Relaxed surfaces of CuTlCd5Mg17S24 (P1)

Miller indices refer to the conventional cell with roughly a = 9.9 Å, b = 9.9 Å, c = 12.7 Å, alpha = 75.0°, beta = 75.0°, gamma = 70.4°. A slab's termination, or an adsorbate's site, needn't be the most stable one. Unless it was free, the lattice is the bulk crystal's, which may come from another functional.

A (001) slab (5 Cd, 1 Cu, 17 Mg, 24 S and 1 Tl atoms), relaxed in r2SCAN:
48
Lattice="9.8825 0 0 3.3238 9.3029 0 0 0 26.511" pbc="T T F"
S 7.638 3.487 6.977
S 3.886 8.829 7.276
Mg 8.952 1.653 7.457
Mg 5.112 7.029 8.04
Mg 6.969 4.42 8.986
S 4.441 4.906 9.158
S 7.35 6.964 9.153
S 7.603 0.267 9.277
S 10.693 2.465 9.269
Cd 9.774 7.43 9.365
Cd 3.234 2.736 9.46
Mg 0.176 0.089 9.59
S 10.894 5.869 11.122
S 4.29 1.221 11.214
S 7.559 3.604 11.236
Mg 3.532 5.912 11.219
Mg 6.714 8.22 11.182
Mg 6.755 1.329 11.253
Mg 9.975 3.528 11.3
S 4.327 8.171 11.446
S 0.955 2.365 13.248
Cu 0.175 0.193 13.251
S 7.745 0.223 13.257
Mg 3.375 2.296 13.253
S 4.098 4.656 13.25
Cd 6.629 4.785 13.252
S 7.594 7.171 13.252
Tl 10.187 7.161 13.253
S 4.328 8.17 15.057
Mg 9.974 3.526 15.198
S 4.285 1.225 15.293
Mg 6.75 1.333 15.257
S 7.559 3.605 15.268
Mg 3.536 5.91 15.283
Mg 6.716 8.223 15.323
S 10.898 5.865 15.381
Mg 0.162 0.081 16.91
Cd 3.228 2.743 17.046
Cd 9.779 7.424 17.141
S 7.594 0.268 17.232
S 10.689 2.458 17.228
S 4.446 4.908 17.346
S 7.353 6.967 17.351
Mg 6.975 4.423 17.52
Mg 5.113 7.031 18.461
Mg 8.952 1.654 19.047
S 3.881 8.827 19.225
S 7.646 3.493 19.529

A (011) slab (10 Cd, 2 Cu, 34 Mg, 48 S and 2 Tl atoms), relaxed in r2SCAN with the first 48 atoms held:
96
Lattice="9.8789 0 0 -0.0236 13.9679 0 0 0 28.6249" pbc="T T F"
Mg 6.575 1.203 11.216
S 2.386 3.531 11.232
S 5.769 5.762 11.219
S 5.706 12.86 11.249
Mg 9.799 3.513 11.28
Mg 3.353 5.781 11.324
Mg 6.542 8.06 11.292
S 8.999 8.165 11.275
Mg 9.837 10.463 11.32
Mg 3.257 12.808 11.309
S 9.015 1.187 11.413
S 2.409 10.51 11.375
Mg 6.576 4.721 13.246
Cd 3.191 2.342 13.309
S 5.761 2.373 13.251
S 2.524 6.965 13.313
Cd 9.862 6.966 13.341
S 5.711 9.218 13.306
Mg 3.263 9.301 13.334
Cd 6.559 11.598 13.267
S 9.085 11.629 13.339
S 2.414 13.9 13.333
S 9.015 4.564 13.359
Mg 9.846 13.948 13.363
Tl 6.681 1.162 15.334
Mg 3.284 5.83 15.344
S 5.733 5.853 15.262
Mg 6.578 8.157 15.339
S 2.426 10.493 15.301
S 2.439 3.528 15.408
Mg 9.872 3.476 15.376
S 9.026 8.197 15.402
Mg 9.846 10.523 15.402
Mg 3.17 12.82 15.4
S 5.666 12.751 15.39
S 9.204 1.089 15.478
Mg 3.194 2.27 17.371
S 5.69 2.306 17.423
Cd 6.587 4.713 17.35
S 9.113 4.661 17.372
S 2.446 6.928 17.367
Mg -0.004 6.993 17.355
Cd 3.289 9.33 17.387
S 5.83 9.331 17.357
Mg 6.657 11.647 17.392
S 9.074 11.743 17.353
Cu 0.046 13.952 17.381
S 2.362 13.961 17.37
S 9.033 1.163 7.125
S 2.422 10.489 7.093
S 2.426 3.32 7.228
S 5.96 5.634 7.198
S 9.092 8.044 7.225
S 5.769 12.787 7.232
Mg 0.135 10.187 7.633
Mg 3.453 12.559 7.614
Mg 6.724 0.962 7.667
Mg 0.049 3.263 7.71
Tl 3.578 5.474 7.666
Mg 6.804 7.817 7.734
Cd 9.815 0.041 9.248
Cu 6.574 4.749 9.229
Cd 3.234 9.417 9.215
Mg 6.539 11.657 9.235
S 2.493 0.004 9.298
Mg 3.346 2.293 9.316
S 5.77 2.455 9.281
S 8.917 4.673 9.325
Mg 9.783 6.939 9.271
S 5.774 9.305 9.297
S 8.991 11.583 9.304
S 2.403 6.969 9.36
S 9.057 1.175 19.215
S 2.439 3.544 19.315
S 9.013 8.22 19.292
S 5.677 12.858 19.279
Mg 9.862 3.446 19.433
S 5.722 5.88 19.423
Mg 6.569 8.184 19.445
S 2.407 10.525 19.43
Mg 9.828 10.55 19.377
Mg 3.22 12.838 19.398
Mg 6.658 1.133 19.46
Mg 3.27 5.839 19.451
Mg 0.142 13.741 20.863
Cd 3.508 2.008 20.991
Mg 6.762 4.409 21.024
Cd 0.19 6.7 20.981
Cd 6.765 11.374 20.99
Mg 3.436 9.091 21.055
S 9.142 11.619 21.444
S 5.891 2.264 21.458
S 9.071 4.525 21.46
S 2.567 6.939 21.486
S 5.753 9.204 21.48
S 2.433 13.836 21.46

A (101) slab (10 Cd, 2 Cu, 34 Mg, 48 S and 2 Tl atoms), relaxed in r2SCAN with the first 48 atoms held:
96
Lattice="9.8825 0 0 0.0204 13.9675 0 0 0 28.6509" pbc="T T F"
S 7.415 3.562 11.227
Mg 6.596 5.89 11.241
S 0.876 8.187 11.231
S 7.391 10.442 11.226
Mg 6.593 12.723 11.232
S 4.145 12.842 11.245
Mg 3.271 1.17 11.308
Mg 9.864 3.501 11.315
Mg 3.322 8.149 11.294
Mg 9.821 10.459 11.268
S 0.824 1.199 11.378
S 4.137 5.848 11.356
Mg 6.594 9.305 13.202
S 7.458 13.949 13.228
S 4.021 2.321 13.335
Cd 6.549 2.397 13.295
S 0.837 4.589 13.334
Mg 3.283 4.661 13.325
Cd 0.017 6.995 13.311
S 7.359 6.985 13.306
S 4.146 9.247 13.32
S 0.72 11.634 13.291
Cd 3.245 11.604 13.253
Mg 0.041 0.025 13.392
Mg 0.019 3.425 15.349
Mg 6.597 5.822 15.319
S 4.147 5.851 15.287
Mg 3.295 8.146 15.34
S 7.459 10.425 15.259
S 0.777 1.12 15.419
Mg 3.192 1.199 15.362
S 7.442 3.523 15.374
S 0.849 8.207 15.384
Mg 0.063 10.537 15.38
S 4.048 12.826 15.368
Tl 6.626 12.861 15.412
S 4.181 2.243 17.342
Mg 6.627 2.322 17.336
S 0.778 4.66 17.337
S 7.445 6.911 17.346
Mg 0.016 6.986 17.337
S 0.798 11.747 17.341
Cu 0.047 0.032 17.391
S 7.607 0.046 17.428
Cd 3.317 4.635 17.363
S 4.041 9.331 17.352
Cd 6.569 9.285 17.383
Mg 3.213 11.648 17.391
S 0.799 1.191 7.12
S 4.109 5.787 7.101
S 7.287 10.321 7.142
S 7.322 3.51 7.222
S 0.668 8.056 7.189
S 4.052 12.715 7.206
Mg 3.088 0.866 7.61
Mg 9.637 3.248 7.623
Mg 6.461 5.666 7.685
Mg 9.535 10.2 7.702
Mg 6.362 12.408 7.66
Tl 3.085 7.971 7.767
Cd 0.005 0.028 9.223
Mg 6.582 2.338 9.221
Cu 6.698 9.515 9.225
Mg 3.308 11.65 9.234
S 4.125 2.268 9.28
Cd 3.28 4.647 9.268
S 0.741 4.688 9.291
Mg 9.767 6.988 9.304
S 7.357 7.153 9.301
S 0.853 11.565 9.275
S 7.356 13.959 9.251
S 4.349 9.388 9.391
S 0.85 1.184 19.219
S 7.453 3.536 19.292
S 0.87 8.216 19.278
S 4.214 12.853 19.268
Mg 3.266 1.159 19.394
Mg 0.029 3.457 19.391
Mg 6.613 5.826 19.435
S 4.163 5.865 19.42
Mg 3.313 8.165 19.437
Mg 0.056 10.543 19.36
S 7.476 10.514 19.396
Mg 6.653 12.813 19.425
Mg 9.764 13.745 20.856
Cd 6.369 2.02 20.971
Mg 3.121 4.393 21.017
Cd 9.701 6.688 20.962
Mg 6.452 9.08 21.035
Cd 3.119 11.368 20.976
S 3.989 2.245 21.445
S 0.808 4.512 21.439
S 0.74 11.613 21.426
S 7.467 13.851 21.439
S 7.323 6.933 21.466
S 4.136 9.201 21.464
